Relaxed crystal structures

ScBO3 (R-3c), relaxed in PBE:
{"group": "R-3c", "cell": {"a": 4.793, "c": 15.466}, "sites": [["Sc", "6b", 0, 0, 0], ["B", "6a", 0, 0, 0.25], ["O", "18e", 0.2893, 0, 0.25]]}

AlBO3 (R-3c), relaxed in PBE:
{"group": "R-3c", "cell": {"a": 4.505, "c": 13.921}, "sites": [["Al", "6b", 0, 0, 0], ["B", "6a", 0, 0, 0.25], ["O", "18e", 0.3077, 0, 0.25]]}

ScAl(BO3)2 (R-3), relaxed in PBE:
{"group": "R-3", "cell": {"a": 4.638, "c": 14.757}, "sites": [["Sc", "3a", 0, 0, 0], ["Al", "3b", 0, 0, 0.5], ["B", "6c", 0, 0, 0.2425], ["O", "18f", 0.2873, -0.0217, 0.2445]]}

CrBO3 (R-3c), relaxed in PBE:
{"group": "R-3c", "cell": {"a": 4.608, "c": 14.419}, "sites": [["Cr", "6b", 0, 0, 0], ["B", "6a", 0, 0, 0.25], ["O", "18e", 0.3006, 0, 0.25]]}

GaBO3 (R-3c), relaxed in PBE:
{"group": "R-3c", "cell": {"a": 4.626, "c": 14.427}, "sites": [["Ga", "6b", 0, 0, 0], ["B", "6a", 0, 0, 0.25], ["O", "18e", 0.2994, 0, 0.25]]}

MgSiO3 (R-3c), relaxed in PBE:
{"group": "R-3c", "cell": {"a": 4.92, "c": 12.218}, "sites": [["Si", "6b", 0, 0, 0], ["Mg", "6a", 0, 0, 0.25], ["O", "18e", 0.406, 0, 0.25]]}

MgSiO3 (Pnma), relaxed in PBE:
{"group": "Pbnm", "cell": {"a": 4.829, "b": 4.979, "c": 6.979}, "sites": [["Mg", "4c", 0.5144, 0.5558, 0.25], ["Si", "4b", 0.5, 0, 0.5], ["O", "4c", 0.1034, 0.4652, 0.25], ["O", "8d", 0.1965, 0.2016, 0.5534]]}

ScBO3 (R-3c), relaxed in PBE:
{"group": "R-3c", "cell": {"a": 4.838, "c": 11.536}, "sites": [["B", "6b", 0, 0, 0], ["Sc", "6a", 0, 0, 0.25], ["O", "18e", 0.4261, 0, 0.25]]}

VBO3 (R-3c), relaxed in PBE:
{"group": "R-3c", "cell": {"a": 4.637, "c": 14.661}, "sites": [["V", "6b", 0, 0, 0], ["B", "6a", 0, 0, 0.25], ["O", "18e", 0.2993, 0, 0.25]]}
